Relaxed crystal structures

GdPt3Si (P4mm), relaxed in r2SCAN:
{"group": "P4mm", "cell": {"a": 4.043, "c": 5.461}, "sites": [["Gd", "1a", 0, 0, 0], ["Pt", "1b", 0.5, 0.5, 0.1492], ["Pt", "2c", 0.5, 0, 0.5031], ["Si", "1b", 0.5, 0.5, 0.7341]]}

GdRu3Si2 (P6/mmm), relaxed in PBE:
{"group": "P6/mmm", "cell": {"a": 5.559, "c": 3.658}, "sites": [["Gd", "1a", 0, 0, 0], ["Si", "2c", "1/3", "2/3", 0], ["Ru", "3g", 0.5, 0, 0.5]]}

GdMg4Pt (P-62m), relaxed in r2SCAN:
{"group": "P-62m", "cell": {"a": 10.199, "c": 4.434}, "sites": [["Gd", "3g", 0.2062, 0, 0.5], ["Pt", "1a", 0, 0, 0], ["Pt", "2d", "1/3", "2/3", 0.5], ["Mg", "3f", 0.7404, 0, 0], ["Mg", "3g", 0.5562, 0, 0.5], ["Mg", "6j", 0.5011, 0.1733, 0]]}

GdPt2Ga5 (Immm), relaxed in r2SCAN:
{"group": "Immm", "cell": {"a": 7.365, "b": 9.746, "c": 3.999}, "sites": [["Gd", "2a", 0, 0, 0], ["Pt", "4h", 0, 0.2502, 0.5], ["Ga", "2b", 0, 0.5, 0.5], ["Ga", "8n", 0.192, 0.3563, 0]]}

GdPt3Ga6 (P-6m2), relaxed in r2SCAN:
{"group": "P-6m2", "cell": {"a": 7.16, "c": 3.955}, "sites": [["Gd", "1a", 0, 0, 0], ["Ga", "3j", 0.5237, 0.4763, 0], ["Ga", "3k", 0.206, 0.794, 0.5], ["Pt", "3k", 0.8006, 0.1994, 0.5]]}

GdPt6Si3 (P63/m), relaxed in r2SCAN:
{"group": "P6_3/m", "cell": {"a": 9.759, "c": 3.98}, "sites": [["Gd", "2c", "1/3", "2/3", 0.25], ["Pt", "6h", 0.456, 0.073, 0.25], ["Pt", "6h", 0.1409, 0.263, 0.25], ["Si", "6h", 0.3939, 0.2819, 0.25]]}

GdMg6Pt3 (P63/m), relaxed in r2SCAN:
{"group": "P6_3/m", "cell": {"a": 10.689, "c": 4.108}, "sites": [["Gd", "2c", "1/3", "2/3", 0.25], ["Mg", "6h", 0.4307, 0.0432, 0.25], ["Mg", "6h", 0.1542, 0.2617, 0.25], ["Pt", "6h", 0.4192, 0.2847, 0.25]]}

GdMg5Pt2 (Immm), relaxed in r2SCAN:
{"group": "Immm", "cell": {"a": 8.27, "b": 9.771, "c": 4.156}, "sites": [["Gd", "2a", 0, 0, 0], ["Pt", "4h", 0, 0.2259, 0.5], ["Mg", "2b", 0, 0.5, 0.5], ["Mg", "8n", 0.1827, 0.3355, 0]]}

GdMg6Pt3 (P-6m2), relaxed in r2SCAN:
{"group": "P-6m2", "cell": {"a": 8.273, "c": 3.428}, "sites": [["Gd", "1a", 0, 0, 0], ["Mg", "3j", 0.5436, 0.4564, 0], ["Mg", "3k", 0.2045, 0.7955, 0.5], ["Pt", "3k", 0.8303, 0.1697, 0.5]]}

CaMg6Pt3 (P-6m2), relaxed in r2SCAN:
{"group": "P-6m2", "cell": {"a": 7.72, "c": 3.986}, "sites": [["Ca", "1a", 0, 0, 0], ["Mg", "3j", 0.5345, 0.4655, 0], ["Mg", "3k", 0.1964, 0.8036, 0.5], ["Pt", "3k", 0.8025, 0.1975, 0.5]]}

GdMg4Pt3 (Immm), relaxed in r2SCAN:
{"group": "Immm", "cell": {"a": 8.069, "b": 10.411, "c": 3.673}, "sites": [["Gd", "2a", 0, 0, 0], ["Pt", "4h", 0, 0.2188, 0.5], ["Pt", "2b", 0, 0.5, 0.5], ["Mg", "8n", 0.1791, 0.3547, 0]]}

GdPt2Cd5 (Immm), relaxed in r2SCAN:
{"group": "Immm", "cell": {"a": 8.643, "b": 10.066, "c": 3.93}, "sites": [["Gd", "2a", 0, 0, 0], ["Pt", "4h", 0, 0.2185, 0.5], ["Cd", "2b", 0, 0.5, 0.5], ["Cd", "8n", 0.1915, 0.3489, 0]]}

GdPt2Cd7 (Pmmm), relaxed in r2SCAN:
{"group": "Pmmm", "cell": {"a": 8.233, "b": 6.901, "c": 4.073}, "sites": [["Gd", "1a", 0, 0, 0], ["Pt", "2n", 0, 0.2961, 0.5], ["Cd", "2k", 0.1843, 0.5, 0], ["Cd", "4z", 0.3251, 0.2301, 0.5], ["Cd", "1b", 0.5, 0, 0]]}

GdPt3Cd4 (Immm), relaxed in r2SCAN:
{"group": "Immm", "cell": {"a": 8.408, "b": 10.225, "c": 3.786}, "sites": [["Gd", "2a", 0, 0, 0], ["Pt", "4h", 0, 0.2157, 0.5], ["Pt", "2b", 0, 0.5, 0.5], ["Cd", "8n", 0.1859, 0.3568, 0]]}

GdPt2Cd5 (Amm2), relaxed in r2SCAN:
{"group": "Amm2", "cell": {"a": 8.446, "b": 4.129, "c": 9.775}, "sites": [["Gd", "2a", 0, 0, 0.43], ["Pt", "2a", 0, 0, 0.7251], ["Pt", "2b", 0.5, 0, 0.2608], ["Cd", "2b", 0.5, 0, 0.552], ["Cd", "4c", 0.2071, 0, 0.1336], ["Cd", "4c", 0.3071, 0, 0.8519]]}

GdPt2Cd5 (Pmmn), relaxed in r2SCAN:
{"group": "Pmmn", "origin": 2, "cell": {"a": 4.291, "b": 8.325, "c": 9.583}, "sites": [["Gd", "2a", 0.25, 0.25, 0.1954], ["Pt", "2a", 0.25, 0.25, 0.497], ["Pt", "2b", 0.25, 0.75, 0.012], ["Cd", "2b", 0.25, 0.75, 0.3039], ["Cd", "4e", 0.25, 0.0581, 0.8856], ["Cd", "4e", 0.25, 0.5603, 0.5981]]}
